Relaxed crystal structures

PbSe6Br2 (C2/m), relaxed in r2SCAN+rVV10:
{"group": "C2/m", "cell": {"a": 9.716, "b": 13.461, "c": 4.314, "beta": 103.27}, "sites": [["Pb", "2a", 0, 0, 0], ["Se", "4i", 0.3297, 0, 0.1931], ["Se", "8j", 0.1247, 0.3589, 0.0957], ["Br", "4h", 0, 0.1545, 0.5]]}

Pb4Te3Se (Pm-3m), relaxed in r2SCAN+rVV10:
{"group": "Pm-3m", "cell": {"a": 6.413}, "sites": [["Se", "1a", 0, 0, 0], ["Te", "3c", 0, 0.5, 0.5], ["Pb", "1b", 0.5, 0.5, 0.5], ["Pb", "3d", 0.5, 0, 0]]}

Pb5Te4Se (R-3m), relaxed in r2SCAN+rVV10:
{"group": "R-3m", "cell": {"a": 4.541, "c": 55.554}, "sites": [["Se", "3a", 0, 0, 0], ["Pb", "6c", 0, 0, 0.0983], ["Te", "6c", 0, 0, 0.2008], ["Pb", "6c", 0, 0, 0.3034], ["Te", "6c", 0, 0, 0.3976], ["Pb", "3b", 0, 0, 0.5]]}

Pb3Po2Se (P-3m1), relaxed in r2SCAN+rVV10:
{"group": "P-3m1", "cell": {"a": 4.568, "c": 11.172}, "sites": [["Se", "1a", 0, 0, 0], ["Pb", "2d", "1/3", "2/3", 0.1466], ["Po", "2d", "2/3", "1/3", 0.3239], ["Pb", "1b", 0, 0, 0.5]]}

Pb5Po3Se2 (R-3m), relaxed in r2SCAN+rVV10:
{"group": "R-3m", "cell": {"a": 4.544, "c": 55.538}, "sites": [["Po", "3a", 0, 0, 0], ["Pb", "6c", 0, 0, 0.0952], ["Po", "6c", 0, 0, 0.2023], ["Pb", "6c", 0, 0, 0.2975], ["Se", "6c", 0, 0, 0.3989], ["Pb", "3b", 0, 0, 0.5]]}

Pb2PoSe (R-3m), relaxed in r2SCAN:
{"group": "R-3m", "cell": {"a": 4.541, "c": 22.224}, "sites": [["Se", "3a", 0, 0, 0], ["Po", "3b", 0, 0, 0.5], ["Pb", "6c", 0, 0, 0.2575]]}

Pb2PoSe (Fd-3m), relaxed in r2SCAN+rVV10:
{"group": "Fd-3m", "origin": 2, "cell": {"a": 12.754}, "sites": [["Se", "16c", 0, 0, 0], ["Po", "16d", 0.5, 0.5, 0.5], ["Pb", "32e", 0.2424, 0.2424, 0.2424]]}

Pb2PoSe (R-3m), relaxed in r2SCAN+rVV10:
{"group": "R-3m", "cell": {"a": 4.513, "c": 44.142}, "sites": [["Pb", "3a", 0, 0, 0], ["Po", "6c", 0, 0, 0.1215], ["Pb", "6c", 0, 0, 0.2574], ["Se", "6c", 0, 0, 0.3716], ["Pb", "3b", 0, 0, 0.5]]}
